Computed properties of Sc3AlGeO8 (Cm)

This crystal was derived from Al4GeO8 (C2/m; itself a constructed crystal) by replacing 75% of the Al by Sc in an ordered pattern.

We optimised the atoms and lattice with plane-wave r2SCAN, keeping the symmetry. We then ran the hybrid HSE06 on the result. For comparison we relaxed it with PBEsol.

Computing times, on virtual CPUs of a shared AMD EPYC server
Method | k-points | One run
r2SCAN | 9×9×9 | 2.4 min on 2 CPUs
PBEsol | 9×9×9 | 2.9 min on 1 CPU
HSE06 | 5×5×5 | 1.8 min on 2 CPUs
One run is the wall time to compute the 13-atom cell from scratch, at fixed geometry with those k-points, plus any analysis of its bands, orbitals and charges, which differs between methods.

data_Sc3AlGeO8
_symmetry_space_group_name_H-M 'Cm'
_symmetry_Int_Tables_number 8
_cell_length_a 11.764
_cell_length_b 3.019
_cell_length_c 9.888
_cell_angle_alpha 90
_cell_angle_beta 123.35
_cell_angle_gamma 90
loop_
_atom_site_label
_atom_site_fract_x
_atom_site_fract_y
_atom_site_fract_z
O1 0.8794 0 0.2838
O2 0.1353 0 0.714
O3 0.8752 0 0.7653
O4 0.1057 0 0.2277
O5 0.6532 0 0.492
O6 0.3536 0 0.5311
O7 0.5877 0 0.975
O8 0.4003 0 0.0186
Sc1 0.7609 0 0.3662
Al1 0.2432 0 0.6299
Sc2 0.5437 0 0.7433
Sc3 0.4732 0 0.2616
Ge1 0.9886 0 0.9915

At 0 K, r2SCAN finds no imaginary vibration at the zone centre.

Property | r2SCAN | HSE06 | PBEsol
Band gap (eV) | 4.05 | 5.21 | 3.41
Formation energy (eV/atom) | −3.143 | n/a | −2.972
Volume per atom (Å³) | 11.28 | n/a | 11.24
Mean static permittivity | 13.7 | n/a | 14.3
Bulk modulus (GPa) | n/a | n/a | 138
Harmonic-mean electron mass (m_e) | n/a | n/a | 0.714

In r2SCAN the valence edge is mainly O p; the conduction edge is mainly Sc d and Ge s.